Relaxed structures from a DFT study of these cases:
- Al on Ga's site with added H near the interface of amorphous SiO2 on amorphous InGaZnO4
- Al on Ga's site near the interface of amorphous SiO2 on amorphous InGaZnO4

They can include metastable forms and reference structures, such as a clean host or a free molecule. Learned potentials proposed many of the starting structures, and made any amorphous part.

A periodic cell (AlGa19HIn20O150Si35Zn20, charge +1), relaxed in HSE06:
246
Lattice="11 0 0 0 11 0 0 0 26.3236" pbc="T T T"
O 4.752 10.318 0.023
Si 9.315 10.091 0.089
O 7.624 9.982 0.174
O 9.764 0.555 0.434
O 6.721 1.915 0.426
O 1.554 7.502 0.52
Zn 8.844 2.153 0.584
O 4.648 3.772 0.58
Zn 0.443 5.816 0.577
Ga 6.271 0.172 0.698
O 2.159 2.511 0.718
O 2.123 10.453 0.806
In 5.397 5.813 0.912
O 9.537 6.044 1.006
O 6.663 7.459 1.113
O 10 9.046 1.153
In 8.629 7.606 1.875
Ga 0.911 8.742 1.896
Zn 3.001 3.888 1.956
In 1.881 1.02 2.174
O 9.065 3.236 2.169
O 1.061 4.757 2.195
O 6.02 10.819 2.461
O 4.306 5.441 2.672
Zn 4.573 9.426 2.671
O 2.679 8.489 2.837
Ga 10.694 3.636 2.855
O 10.959 7.509 3.094
O 0.714 10.282 3.115
O 5.992 2.88 3.198
O 0.466 2.048 3.339
O 3.478 10.962 3.334
Zn 7.846 2.515 3.428
O 3.135 2.55 3.415
O 8.163 8.583 3.645
Zn 3.647 7.025 3.732
Ga 5.535 4.547 3.792
Zn 7.388 10.331 3.807
O 6.995 5.657 3.91
Zn 0.807 5.933 3.885
In 4.994 1.248 3.981
Ga 2.212 9.875 4.145
O 8.54 0.867 4.21
O 5.113 8.269 4.212
O 10.34 4.564 4.481
In 10.618 0.634 4.626
Zn 6.826 7.453 4.798
In 9.955 8.194 4.778
O 2.406 6.188 4.965
Ga 2.494 2.227 5.123
O 6.152 10.954 5.228
In 8.402 4.986 5.333
O 1.705 0.574 5.393
O 4.741 4.612 5.456
O 7.285 3.221 5.613
O 2.601 9.055 5.706
O 10.493 9.879 5.735
O 8.595 6.989 5.829
O 4.186 1.907 5.883
Zn 5.033 9.401 5.898
O 0.207 7.061 6.133
O 1.808 3.603 6.173
In 7.903 1.262 6.303
O 10.088 1.872 6.288
Zn 10.834 3.671 6.292
Ga 3.111 4.961 6.275
Ga 1.931 7.544 6.507
Ga 5.617 3.541 6.725
O 6.18 7.99 6.835
In 1.942 10.507 7.245
O 9.413 4.819 7.273
O 3.167 6.442 7.42
O 6.076 1.836 7.529
Ga 10.006 6.653 7.497
O 4.221 10.168 7.533
O 8.067 10.526 7.472
Ga 4.435 0.994 7.593
Zn 9.949 9.88 7.597
O 6.472 4.949 7.709
O 3.922 3.927 7.898
Zn 5.264 6.633 7.945
Ga 7.475 8.8 7.856
O 2.701 1.273 8.21
O 1.641 8.619 8.202
Zn 10.35 1.686 8.313
O 9.188 8.142 8.261
O 8.456 2.26 8.38
Ga 2.4 3.034 8.547
Ga 7.932 4.073 8.528
O 0.268 10.975 8.46
O 0.562 3.263 8.757
O 0.387 6.153 8.766
Ga 6.785 1.427 9.245
In 2.289 6.976 9.421
O 4.413 7.61 9.49
O 5.006 0.715 9.642
O 6.813 9.035 9.569
Ga 10.768 4.688 9.659
In 4.745 9.627 9.661
O 6.598 3.24 9.86
Zn 4.884 4.206 9.92
O 8.921 4.851 9.906
Zn 0.934 9.626 9.986
O 3.157 3.063 10.315
O 7.654 0.644 10.658
O 3.443 5.634 10.662
O 6.237 5.83 10.797
In 8.34 9.644 10.806
O 2.883 10.115 10.756
O 10.315 10.252 10.899
In 3.196 1.122 10.998
O 1.405 7.985 11.119
Ga 7.976 5.712 11.315
Ga 4.804 6.816 11.283
O 9.81 2.373 11.421
O 0.449 4.942 11.358
In 7.778 2.57 11.523
Zn 2.304 4.311 11.553
O 8.982 7.181 11.723
Ga 10.647 0.808 11.865
O 1.335 1.506 12.014
O 4.807 8.525 12.078
In 0.133 6.902 12.381
O 5.989 2.501 12.543
Zn 10.279 3.872 12.618
O 8.094 4.364 12.611
In 2.721 8.906 12.744
O 7.527 9.461 12.705
O 3.701 1.292 13.057
O 4.464 5.955 13.213
O 9.946 0.038 13.462
O 2.463 4.216 13.486
O 2.093 6.9 13.482
Zn 8.506 7.962 13.494
Al 5.773 9.231 13.479
O 5.941 0.05 13.604
Si 5.215 1.51 13.594
Zn 7.936 0.135 13.718
O 10.331 5.518 13.747
O 10.378 8.387 13.729
H 5.236 5.824 13.844
O 1.383 10.099 13.77
In 1.931 2.118 13.97
Si 3.011 5.668 14.001
O 8.273 1.994 14.241
O 10.876 2.733 14.152
Si 10.857 9.858 14.187
In 6.851 3.625 14.323
O 6.674 7.997 14.494
O 4.178 9.258 14.469
O 5.35 2.344 14.945
O 6.262 5.456 14.914
Si 9.591 2.495 15.078
Si 9.757 5.455 15.231
O 8.598 6.594 15.402
O 9.015 4.001 15.512
Si 6.964 6.766 15.508
O 3.328 5.663 15.579
O 10.406 10.016 15.749
O 2.156 2.006 15.935
Si 4.144 9.704 16.043
O 10.969 5.628 16.241
O 9.897 1.548 16.329
O 5.467 10.598 16.293
O 2.831 10.521 16.477
O 7.973 10.832 16.535
Si 9.582 10.998 16.726
O 6.56 7.072 17.02
O 4.294 8.432 17.011
Si 2.517 0.997 17.107
O 4.465 3.792 17.076
Si 3.523 5.092 17.086
Si 6.563 0.216 17.282
O 6.362 1.815 17.454
O 2.037 4.831 17.684
Si 0.547 5.462 17.724
Si 5.222 7.439 17.868
O 3.817 1.443 17.979
Si 4.987 2.546 17.955
O 4.303 6.132 18.054
O 1.315 0.909 18.182
O 10.003 10.71 18.243
O 0.583 6.965 18.32
O 10.54 4.525 18.565
O 6.496 10.551 18.751
Si 0.007 0.684 19.073
O 10.139 2.025 19.317
O 5.781 8.077 19.251
O 5.344 3.093 19.438
O 2.607 8.101 19.617
Si 10.337 3.532 19.821
Si 1.166 7.377 19.754
Si 5.885 9.585 19.883
O 4.357 9.93 20.305
O 0.407 0.034 20.48
O 3.12 4.006 20.469
O 0.187 8.405 20.521
O 1.35 6.026 20.603
O 0.653 3.518 20.739
Si 4.699 3.833 20.7
O 9.078 4.032 20.72
O 5.284 5.332 20.893
Si 3.356 8.804 20.875
Si 1.777 4.574 21.131
O 6.726 9.731 21.244
Si 0.66 9.717 21.36
O 4.09 7.639 21.734
O 2.222 9.541 21.755
O 4.952 2.978 22.042
Si 5.04 6.386 22.09
Si 8.805 3.937 22.308
O 6.5 6.943 22.438
O 7.521 3.021 22.591
O 1.927 4.725 22.72
O 10.848 9.828 22.726
O 8.927 8.029 22.838
Si 6.764 10.34 22.761
O 6.076 0.801 22.857
Si 6.092 2.394 23.016
O 10.148 3.404 23.021
O 8.553 5.399 23.011
O 8.344 10.592 23.057
Si 7.884 6.872 23.22
O 4.384 5.563 23.349
Si 9.446 9.473 23.395
O 6.116 9.35 23.835
Si 2.934 5.065 23.916
O 5.742 2.83 24.539
Si 10.567 3.454 24.585
O 2.379 6.347 24.747
O 0.734 2.369 24.829
O 2.976 3.701 24.802
O 7.616 6.924 24.827
O 9.686 9.437 24.982
O 2.977 0.929 25.108
O 2.828 9.093 25.072
O 10.892 4.945 25.173
O 9.136 3.193 25.34
Si 2.244 2.374 25.424
In 6.209 8.447 25.623
In 8.703 5.273 25.653
Si 2.757 7.59 25.715
Si 3.152 10.487 25.878
Si 5.939 3.217 26.093
O 4.31 7.304 26.199
O 6.857 4.565 26.28

A periodic cell (Ga20HIn20O150Si35Zn20, charge +1), relaxed in r2SCAN:
246
Lattice="11 0 0 0 11 0 0 0 26.3236" pbc="T T T"
Si 9.333 10.094 0.122
O 4.757 10.29 0.075
O 7.639 9.97 0.205
O 6.725 1.892 0.415
O 9.775 0.556 0.506
O 1.568 7.475 0.529
Zn 8.846 2.159 0.605
O 4.651 3.753 0.568
Zn 0.462 5.782 0.565
Ga 6.285 0.155 0.721
O 2.165 2.504 0.721
O 2.1 10.417 0.808
In 5.42 5.8 0.904
O 9.556 6.031 0.972
O 6.63 7.492 1.175
O 10.019 9.036 1.178
Zn 3.008 3.887 1.946
In 8.637 7.569 1.879
Ga 0.929 8.729 1.891
In 1.886 1 2.172
O 9.082 3.25 2.174
O 1.081 4.742 2.189
O 6.074 10.813 2.509
O 4.313 5.418 2.662
O 2.733 8.473 2.844
Zn 4.66 9.373 2.765
Ga 10.717 3.619 2.865
O 6.051 2.908 3.136
O 10.971 7.495 3.098
O 0.755 10.258 3.139
O 3.539 10.931 3.325
O 0.513 2.046 3.367
O 3.168 2.549 3.429
Zn 7.902 2.556 3.492
O 8.168 8.587 3.646
Zn 3.617 6.962 3.696
Zn 7.558 10.376 3.721
Ga 5.578 4.562 3.776
In 5.001 1.31 3.897
O 7.043 5.667 3.886
Zn 0.795 5.91 3.888
O 8.641 0.886 4.208
Ga 2.268 9.855 4.159
O 5.1 8.194 4.345
O 10.363 4.536 4.503
In 10.693 0.612 4.662
Zn 6.846 7.448 4.83
In 9.954 8.197 4.79
O 2.402 6.124 4.939
O 6.352 0.133 5.185
Ga 2.571 2.211 5.165
O 1.799 0.532 5.386
O 4.79 4.586 5.443
In 8.408 4.991 5.382
O 7.33 3.179 5.562
O 2.619 8.948 5.715
O 8.545 7.018 5.841
O 10.639 9.834 5.778
O 4.286 1.872 5.881
H 5.883 10.664 5.886
O 0.134 6.967 6.103
Zn 4.595 8.689 6.223
O 10.185 1.862 6.331
O 1.886 3.561 6.267
Zn 10.887 3.685 6.328
Ga 3.183 4.989 6.285
In 8.041 1.325 6.385
Ga 1.809 7.484 6.54
Ga 5.655 3.496 6.724
O 6.176 7.846 7.023
O 9.448 4.789 7.284
In 1.96 10.482 7.258
O 8.132 10.454 7.331
O 3.064 6.44 7.413
Ga 9.991 6.623 7.549
O 4.293 10.132 7.506
O 6.149 1.808 7.593
Zn 10.001 9.831 7.631
Ga 4.497 0.964 7.667
O 6.611 4.881 7.665
O 4.008 3.902 7.887
Ga 7.487 8.818 7.889
O 2.73 1.257 8.157
O 1.567 8.608 8.171
O 9.193 8.121 8.296
Zn 10.399 1.67 8.39
O 8.513 2.213 8.441
Ga 2.4 3.032 8.435
Zn 5.729 6.54 8.479
O 0.293 10.973 8.477
Ga 7.975 4.019 8.615
O 0.568 3.262 8.741
O 0.395 6.149 8.764
Ga 6.804 1.46 9.402
In 2.312 6.966 9.413
O 4.36 7.63 9.506
O 6.852 9.117 9.604
O 5.008 0.709 9.653
Ga 10.794 4.682 9.671
In 4.774 9.605 9.797
O 6.631 3.287 9.921
Zn 4.836 4.066 9.855
O 8.957 4.92 9.917
Zn 0.911 9.64 10.008
O 3.122 3.021 10.231
O 6.294 6.108 10.45
O 3.5 5.539 10.573
O 2.839 10.118 10.735
O 7.657 0.682 10.825
In 8.361 9.624 10.942
O 10.308 10.335 10.87
In 3.123 1.123 10.995
O 1.39 7.997 11.087
Ga 7.944 5.834 11.239
O 0.541 4.973 11.331
O 9.756 2.514 11.407
Ga 4.777 6.718 11.351
Zn 2.368 4.259 11.532
O 8.964 7.303 11.671
Ga 10.568 0.9 11.848
In 7.726 2.617 11.832
O 1.263 1.616 11.967
O 4.767 8.509 12.036
O 5.688 2.494 12.333
In 0.149 6.91 12.365
Zn 10.55 3.839 12.608
O 7.614 4.616 12.58
In 2.698 8.936 12.747
O 7.585 9.479 12.866
O 3.589 1.098 13.064
O 4.576 5.718 13.078
O 9.913 0.06 13.422
O 2.197 6.864 13.385
Si 5.097 1.529 13.533
O 2.461 4.166 13.458
Ga 5.756 9.193 13.541
O 10.228 5.503 13.641
Zn 8.515 7.887 13.572
O 5.923 0.129 13.652
O 10.413 8.396 13.698
O 1.363 10.178 13.746
Zn 7.9 0.188 13.828
In 5.968 4.211 13.907
Si 3.121 5.62 13.901
In 1.891 2.038 14.001
O 8.203 2.1 14.018
O 10.843 2.688 14.133
Si 10.833 9.894 14.149
O 6.622 7.729 14.386
O 4.071 9.206 14.51
O 5.096 2.529 14.775
Si 9.457 2.555 14.977
Si 9.755 5.461 15.191
O 8.646 6.656 15.4
O 9.08 4.035 15.531
O 6.361 5.285 15.547
O 3.427 5.642 15.486
Si 6.989 6.725 15.623
O 10.371 10.033 15.712
O 2.097 2.029 15.976
O 0.034 5.697 16.13
Si 4.044 9.688 16.081
O 9.721 1.556 16.215
O 5.378 10.582 16.266
O 7.891 10.777 16.428
O 2.734 10.525 16.49
Si 9.499 0.015 16.652
Si 3.589 5.111 17.018
O 6.639 7.414 17.037
Si 2.458 1.005 17.14
O 4.391 3.732 17.064
O 4.204 8.457 17.101
Si 6.507 0.179 17.233
O 6.304 1.776 17.389
O 2.087 4.947 17.624
Si 0.576 5.519 17.632
Si 4.957 2.52 17.94
Si 5.25 7.5 17.877
O 3.779 1.411 18.009
O 4.452 6.106 17.969
O 1.248 0.926 18.209
O 9.896 10.772 18.187
O 0.57 7.006 18.279
O 10.582 4.559 18.485
O 6.479 10.517 18.711
Si 10.902 0.718 19.049
O 10.063 2.083 19.285
O 5.731 8.072 19.324
O 5.355 3.086 19.415
O 2.606 8.108 19.605
Si 1.157 7.39 19.721
Si 10.337 3.592 19.758
Si 5.872 9.6 19.892
O 4.348 9.97 20.322
O 3.124 4.019 20.421
O 0.262 0.046 20.465
O 0.168 8.41 20.495
O 1.34 6.038 20.577
O 0.655 3.522 20.68
Si 4.704 3.854 20.66
O 9.116 4.139 20.703
O 5.268 5.365 20.865
Si 3.336 8.836 20.863
Si 1.778 4.58 21.086
O 6.73 9.764 21.247
Si 0.61 9.736 21.328
O 2.184 9.598 21.704
O 4.058 7.672 21.753
O 4.956 3.018 22.024
Si 5.019 6.411 22.072
Si 8.825 3.971 22.284
O 6.487 6.958 22.435
O 7.537 3.043 22.536
O 1.931 4.705 22.686
O 10.835 9.82 22.724
Si 6.755 10.365 22.77
O 6.074 0.832 22.852
O 8.907 8.041 22.88
Si 6.105 2.429 22.985
O 10.16 3.413 23.004
O 8.548 5.407 23.063
O 8.334 10.61 23.095
Si 7.855 6.886 23.244
O 4.38 5.569 23.336
Si 9.441 9.488 23.418
O 6.091 9.378 23.846
Si 2.931 5.05 23.889
O 5.776 2.87 24.518
Si 10.577 3.414 24.572
O 2.362 6.327 24.734
O 0.747 2.326 24.816
O 2.979 3.685 24.785
O 7.571 6.926 24.855
O 9.711 9.464 25.005
O 3.004 0.91 25.134
O 2.843 9.073 25.077
O 10.916 4.903 25.174
O 9.142 3.145 25.324
Si 2.256 2.358 25.42
In 8.717 5.25 25.61
In 6.185 8.456 25.637
Si 2.76 7.561 25.706
Si 3.159 10.461 25.896
Si 5.953 3.206 26.086
O 4.317 7.272 26.18
O 6.891 4.54 26.313

A periodic cell (Ga20HIn20O150Si35Zn20, charge +1), relaxed in r2SCAN:
246
Lattice="11 0 0 0 11 0 0 0 26.3236" pbc="T T T"
Si 9.321 10.065 0.122
O 4.736 10.255 0.109
O 7.628 9.94 0.175
O 6.73 1.865 0.393
O 9.756 0.527 0.518
O 1.542 7.435 0.514
Zn 8.835 2.135 0.606
O 4.656 3.711 0.564
Zn 0.447 5.745 0.579
Ga 6.287 0.132 0.721
O 2.16 2.476 0.734
O 2.058 10.387 0.813
In 5.413 5.766 0.905
O 9.538 5.988 0.989
O 6.622 7.459 1.164
O 10 9.004 1.181
In 8.62 7.539 1.889
Ga 0.908 8.69 1.885
Zn 3.023 3.828 1.963
In 1.884 0.968 2.193
O 9.053 3.189 2.212
O 1.07 4.697 2.199
O 6.103 10.787 2.497
O 4.315 5.337 2.659
Zn 4.693 9.329 2.705
O 2.687 8.406 2.817
Ga 10.706 3.572 2.866
O 10.943 7.449 3.084
O 6.025 2.795 3.203
O 0.728 10.201 3.184
O 3.527 10.876 3.265
O 0.455 1.974 3.351
Zn 7.878 2.43 3.493
O 3.153 2.491 3.453
Zn 3.64 6.917 3.661
O 8.156 8.531 3.673
Ga 5.582 4.481 3.773
O 7.047 5.603 3.873
Zn 0.805 5.889 3.874
Zn 7.423 10.286 3.885
In 5.026 1.152 3.991
Ga 2.288 9.788 4.117
O 5.118 8.092 4.199
O 8.556 0.816 4.375
O 10.394 4.495 4.509
In 10.691 0.559 4.693
Zn 6.827 7.373 4.843
In 9.953 8.191 4.771
O 2.422 6.114 4.935
Ga 2.599 2.193 5.193
O 5.99 10.654 5.212
In 8.441 4.944 5.327
O 1.812 0.526 5.408
O 4.813 4.583 5.448
O 7.342 3.171 5.594
O 2.727 8.98 5.691
O 10.524 9.822 5.839
O 4.325 1.885 5.919
O 8.598 6.947 5.865
Zn 4.878 9.133 5.959
O 0.187 6.987 6.065
O 1.927 3.557 6.29
Zn 10.947 3.686 6.335
Ga 3.212 4.981 6.289
H 6.934 10.469 6.298
O 10.286 1.853 6.373
Ga 1.913 7.478 6.431
In 8.187 1.446 6.483
Ga 5.677 3.502 6.736
O 6.189 7.874 6.939
O 7.723 10.413 6.984
O 9.466 4.73 7.267
In 2.099 10.501 7.269
O 3.051 6.41 7.434
Ga 9.988 6.57 7.454
O 6.213 1.816 7.622
O 4.267 10.131 7.605
Ga 4.571 0.955 7.651
O 6.619 4.896 7.675
Zn 10.513 9.435 7.741
Ga 7.527 8.764 7.848
O 4.058 3.933 7.906
O 1.471 8.605 8.048
O 2.806 1.297 8.19
O 9.222 8.117 8.248
Zn 5.609 6.575 8.343
Zn 10.503 1.65 8.436
O 8.589 2.203 8.492
Ga 2.459 3.063 8.466
O 0.399 10.962 8.517
Ga 7.992 4.029 8.617
O 0.354 6.167 8.741
O 0.62 3.276 8.786
In 2.261 7.014 9.372
Ga 6.799 1.483 9.46
O 4.342 7.667 9.481
O 6.918 9.179 9.547
O 5.043 0.726 9.698
Ga 10.793 4.701 9.67
In 4.811 9.624 9.775
O 6.672 3.308 9.934
Zn 4.891 4.16 9.854
O 8.956 4.953 9.909
Zn 0.98 9.796 10.15
O 3.19 3.075 10.26
O 6.24 6.085 10.414
O 3.443 5.612 10.561
O 2.878 10.161 10.769
O 7.683 0.712 10.864
O 10.303 10.415 10.879
In 3.189 1.173 11.004
In 8.376 9.649 10.96
O 1.381 8.056 11.062
Ga 7.908 5.867 11.205
O 0.538 5.024 11.327
Ga 4.75 6.755 11.316
O 9.774 2.578 11.42
Zn 2.367 4.302 11.521
O 8.931 7.34 11.643
Ga 10.574 0.968 11.876
In 7.747 2.664 11.855
O 1.29 1.642 11.958
O 4.789 8.536 12.023
O 5.703 2.513 12.335
In 0.148 6.952 12.345
Zn 10.565 3.899 12.626
O 7.603 4.671 12.576
In 2.723 8.965 12.757
O 7.594 9.505 12.877
O 3.606 1.124 13.08
O 4.56 5.746 13.06
O 9.921 0.101 13.432
O 2.192 6.903 13.377
Si 5.114 1.557 13.544
O 2.442 4.204 13.452
Ga 5.769 9.217 13.541
O 10.226 5.556 13.645
Zn 8.509 7.892 13.565
O 5.934 0.155 13.67
O 10.399 8.431 13.668
O 1.364 10.193 13.734
Zn 7.908 0.218 13.831
In 5.955 4.256 13.896
Si 3.112 5.653 13.893
In 1.907 2.077 13.996
O 8.214 2.131 14.019
O 10.852 2.715 14.127
Si 10.834 9.919 14.141
O 6.623 7.742 14.377
O 4.083 9.224 14.508
O 5.107 2.569 14.776
Si 9.469 2.58 14.98
Si 9.759 5.494 15.196
O 8.647 6.685 15.411
O 9.095 4.062 15.531
O 6.366 5.307 15.547
O 3.427 5.665 15.477
Si 6.989 6.749 15.625
O 10.373 10.043 15.705
O 2.101 2.059 15.972
O 0.038 5.725 16.135
Si 4.047 9.707 16.081
O 9.729 1.57 16.209
O 5.388 10.587 16.272
O 7.898 10.791 16.436
O 2.739 10.553 16.471
Si 9.508 0.029 16.65
Si 3.591 5.126 17.008
O 6.627 7.445 17.03
Si 2.464 1.03 17.131
O 4.399 3.751 17.053
O 4.187 8.475 17.101
Si 6.513 0.19 17.241
O 6.311 1.788 17.381
O 2.091 4.953 17.613
Si 0.58 5.527 17.636
Si 4.966 2.538 17.93
Si 5.24 7.519 17.874
O 3.787 1.43 17.998
O 4.449 6.122 17.96
O 1.256 0.946 18.201
O 9.912 10.777 18.181
O 0.579 7.008 18.294
O 10.588 4.559 18.481
O 6.474 10.534 18.722
Si 10.916 0.724 19.047
O 10.066 2.082 19.283
O 5.725 8.084 19.321
O 5.369 3.103 19.401
O 2.614 8.106 19.623
Si 1.165 7.387 19.738
Si 10.342 3.591 19.756
Si 5.872 9.607 19.901
O 4.349 9.973 20.342
O 3.13 4.014 20.403
O 0.283 0.043 20.455
O 0.173 8.406 20.507
O 1.347 6.032 20.59
O 0.663 3.515 20.672
Si 4.71 3.857 20.652
O 9.125 4.136 20.703
O 5.265 5.369 20.864
Si 3.341 8.835 20.883
Si 1.788 4.568 21.083
Si 0.613 9.738 21.333
O 6.736 9.752 21.252
O 2.184 9.594 21.721
O 4.063 7.669 21.771
O 4.962 3.01 22.007
Si 5.022 6.404 22.082
Si 8.831 3.957 22.284
O 6.493 6.947 22.439
O 7.542 3.027 22.524
O 1.948 4.671 22.682
O 10.821 9.836 22.717
O 6.068 0.82 22.84
Si 6.744 10.35 22.778
O 8.914 8.029 22.878
Si 6.107 2.417 22.972
O 10.162 3.394 23.008
O 8.552 5.392 23.064
O 8.319 10.591 23.122
Si 7.863 6.873 23.244
O 4.387 5.548 23.34
Si 9.441 9.478 23.424
O 6.062 9.367 23.848
Si 2.938 5.022 23.891
O 5.775 2.858 24.502
Si 10.577 3.394 24.578
O 2.36 6.302 24.721
O 0.746 2.307 24.825
O 2.979 3.659 24.792
O 7.577 6.915 24.854
O 9.728 9.445 25.008
O 2.832 9.045 25.089
O 2.998 0.881 25.153
O 10.912 4.885 25.176
O 9.143 3.125 25.331
Si 2.255 2.333 25.433
In 8.713 5.233 25.608
In 6.172 8.431 25.635
Si 2.746 7.528 25.707
Si 3.139 10.43 25.917
Si 5.955 3.179 26.072
O 4.301 7.239 26.189
O 6.887 4.518 26.302

A periodic cell (Ga20HIn20O150Si35Zn20, charge +2, net moment 1 μB), relaxed in r2SCAN:
246
Lattice="11 0 0 0 11 0 0 0 26.3236" pbc="T T T"
Si 9.341 10.076 0.112
O 7.646 9.942 0.172
O 4.729 10.242 0.151
O 6.737 1.862 0.398
O 9.772 0.529 0.55
O 1.559 7.425 0.517
Zn 8.842 2.132 0.589
O 4.666 3.706 0.573
Zn 0.458 5.745 0.569
Ga 6.296 0.126 0.722
O 2.156 2.467 0.742
O 2.043 10.366 0.822
In 5.427 5.763 0.907
O 9.55 5.981 0.997
O 6.632 7.461 1.168
O 10.022 9 1.155
In 8.634 7.55 1.87
Ga 0.92 8.706 1.861
Zn 3.035 3.825 1.951
In 1.871 0.965 2.193
O 9.073 3.186 2.202
O 1.082 4.698 2.197
O 6.102 10.799 2.504
O 4.318 5.344 2.66
Zn 4.677 9.343 2.673
O 2.693 8.415 2.816
Ga 10.719 3.577 2.862
O 10.955 7.466 3.078
O 6.037 2.8 3.227
O 0.723 10.213 3.192
O 3.515 10.888 3.275
O 0.481 1.994 3.388
Zn 7.884 2.412 3.448
O 3.172 2.507 3.459
Zn 3.65 6.926 3.655
O 8.163 8.542 3.662
Ga 5.578 4.487 3.776
Zn 0.818 5.902 3.843
O 7.044 5.609 3.865
Zn 7.418 10.291 3.887
In 5.018 1.161 3.993
Ga 2.284 9.785 4.114
O 5.118 8.116 4.195
O 8.549 0.83 4.382
O 10.401 4.506 4.507
In 10.684 0.569 4.701
Zn 6.829 7.386 4.81
In 9.956 8.196 4.76
O 2.418 6.132 4.933
Ga 2.582 2.207 5.18
O 5.993 10.679 5.227
In 8.447 4.947 5.296
O 1.799 0.547 5.433
O 4.811 4.604 5.454
O 7.322 3.202 5.642
O 2.719 8.996 5.7
O 10.51 9.83 5.838
O 4.306 1.899 5.934
O 8.592 6.949 5.857
Zn 4.878 9.15 5.949
O 0.179 7.003 6.074
O 1.918 3.563 6.307
Zn 10.931 3.698 6.326
Ga 3.201 4.996 6.279
H 6.927 10.486 6.306
O 10.258 1.869 6.386
Ga 1.907 7.488 6.426
In 8.162 1.461 6.484
Ga 5.665 3.513 6.737
O 6.181 7.895 6.945
O 7.714 10.433 7.001
O 9.436 4.736 7.273
In 2.09 10.512 7.273
O 3.05 6.426 7.432
Ga 9.965 6.579 7.444
Ga 4.559 0.972 7.643
O 4.262 10.149 7.61
O 6.192 1.834 7.657
Zn 10.489 9.448 7.731
O 6.565 4.888 7.752
O 4.036 3.944 7.9
Ga 7.518 8.781 7.853
O 1.46 8.62 8.065
O 2.804 1.295 8.259
Zn 5.577 6.598 8.317
O 9.207 8.124 8.255
Zn 10.485 1.659 8.425
Ga 2.437 3.08 8.44
O 8.559 2.204 8.527
O 0.384 10.973 8.515
Ga 7.983 4.036 8.62
O 0.336 6.176 8.739
O 0.603 3.278 8.789
In 2.243 7.019 9.362
Ga 6.793 1.488 9.488
O 4.331 7.684 9.481
O 6.909 9.215 9.554
O 5.043 0.732 9.744
Ga 10.786 4.707 9.665
Zn 4.878 4.194 9.796
In 4.799 9.64 9.761
O 8.946 4.951 9.919
O 6.643 3.302 10.013
Zn 0.95 9.764 10.116
O 3.18 3.098 10.25
O 6.239 6.116 10.421
O 3.438 5.629 10.547
O 2.853 10.142 10.753
O 10.266 10.399 10.849
In 3.11 1.162 10.882
O 7.648 0.745 10.951
In 8.348 9.64 10.985
O 1.374 8.054 11.072
Ga 7.914 5.918 11.172
O 0.538 5.035 11.322
Ga 4.735 6.788 11.282
O 9.804 2.598 11.414
Zn 2.374 4.319 11.51
O 8.925 7.382 11.647
Ga 10.54 0.951 11.828
O 1.262 1.605 11.919
In 7.797 2.714 11.857
O 4.777 8.543 12.038
In 0.147 6.952 12.347
O 5.731 2.63 12.522
Zn 10.615 3.903 12.636
O 7.643 4.721 12.559
In 2.705 8.969 12.748
O 7.566 9.504 12.916
O 3.602 1.132 12.992
O 4.535 5.763 13.043
O 9.916 0.106 13.409
O 2.426 4.19 13.439
O 2.176 6.902 13.393
Si 5.068 1.498 13.53
O 10.232 5.56 13.646
Zn 8.522 7.9 13.589
Ga 5.754 9.174 13.568
O 5.915 0.157 13.715
O 10.412 8.445 13.663
O 1.368 10.233 13.743
Zn 7.912 0.225 13.82
In 6.005 4.433 13.839
In 1.85 1.998 13.937
Si 3.088 5.639 13.889
O 8.205 2.141 14.007
O 10.85 2.712 14.144
Si 10.833 9.936 14.136
O 6.624 7.702 14.399
O 4.07 9.213 14.519
O 5.088 2.656 14.692
Si 9.454 2.584 14.982
Si 9.781 5.491 15.203
O 8.674 6.69 15.428
O 9.088 4.068 15.521
O 3.457 5.628 15.462
O 6.404 5.286 15.583
Si 7.023 6.74 15.664
O 10.364 10.059 15.693
O 2.314 1.978 15.866
O 0.069 5.689 16.131
Si 4.037 9.649 16.109
O 9.693 1.568 16.206
O 5.368 10.55 16.291
O 7.884 10.764 16.437
O 2.729 10.476 16.543
Si 9.491 0.023 16.652
O 4.426 3.687 16.991
Si 3.614 5.076 16.99
Si 2.487 0.994 17.113
O 6.655 7.418 17.07
O 4.202 8.394 17.091
Si 6.503 0.146 17.256
O 6.287 1.748 17.366
O 2.117 4.894 17.592
Si 0.61 5.49 17.637
Si 4.96 2.507 17.95
Si 5.253 7.465 17.899
O 3.772 1.408 18.031
O 4.487 6.049 17.954
O 1.197 1.027 18.077
O 9.907 10.774 18.177
O 0.624 6.973 18.282
O 10.613 4.528 18.478
O 6.469 10.499 18.734
Si 10.925 0.734 19.014
O 10.057 2.068 19.3
O 5.717 8.05 19.34
O 5.365 3.116 19.392
O 2.632 8.061 19.64
Si 1.17 7.365 19.74
Si 10.354 3.577 19.767
Si 5.865 9.576 19.921
O 4.342 9.945 20.349
O 0.391 0.036 20.379
O 3.139 4.041 20.398
O 0.175 8.407 20.472
O 1.312 6.015 20.608
O 0.681 3.488 20.673
Si 4.716 3.867 20.658
O 9.14 4.139 20.706
O 5.293 5.368 20.876
Si 3.343 8.802 20.903
Si 1.789 4.558 21.093
Si 0.626 9.736 21.299
O 6.729 9.731 21.267
O 2.179 9.553 21.735
O 4.074 7.65 21.796
O 4.962 3.006 22.001
Si 5.041 6.391 22.105
Si 8.838 3.959 22.286
O 7.542 3.036 22.521
O 6.505 6.948 22.465
O 1.962 4.652 22.69
O 10.792 9.885 22.651
O 6.06 0.821 22.826
Si 6.73 10.349 22.788
O 8.929 8.041 22.883
Si 6.109 2.417 22.97
O 10.17 3.389 23.004
O 8.57 5.396 23.066
O 8.301 10.598 23.132
Si 7.887 6.878 23.253
O 4.405 5.524 23.352
Si 9.444 9.502 23.408
Si 2.951 5.004 23.9
O 6.041 9.38 23.865
O 5.778 2.85 24.503
Si 10.585 3.386 24.573
O 2.373 6.287 24.725
O 0.749 2.296 24.827
O 2.987 3.643 24.803
O 7.609 6.922 24.865
O 9.764 9.491 24.987
O 2.841 9.034 25.095
O 2.999 0.866 25.172
O 10.92 4.875 25.177
O 9.146 3.121 25.321
Si 2.256 2.32 25.439
In 8.725 5.227 25.614
In 6.184 8.422 25.635
Si 2.76 7.515 25.707
Si 3.138 10.414 25.931
Si 5.96 3.174 26.071
O 4.316 7.231 26.188
O 6.893 4.514 26.299
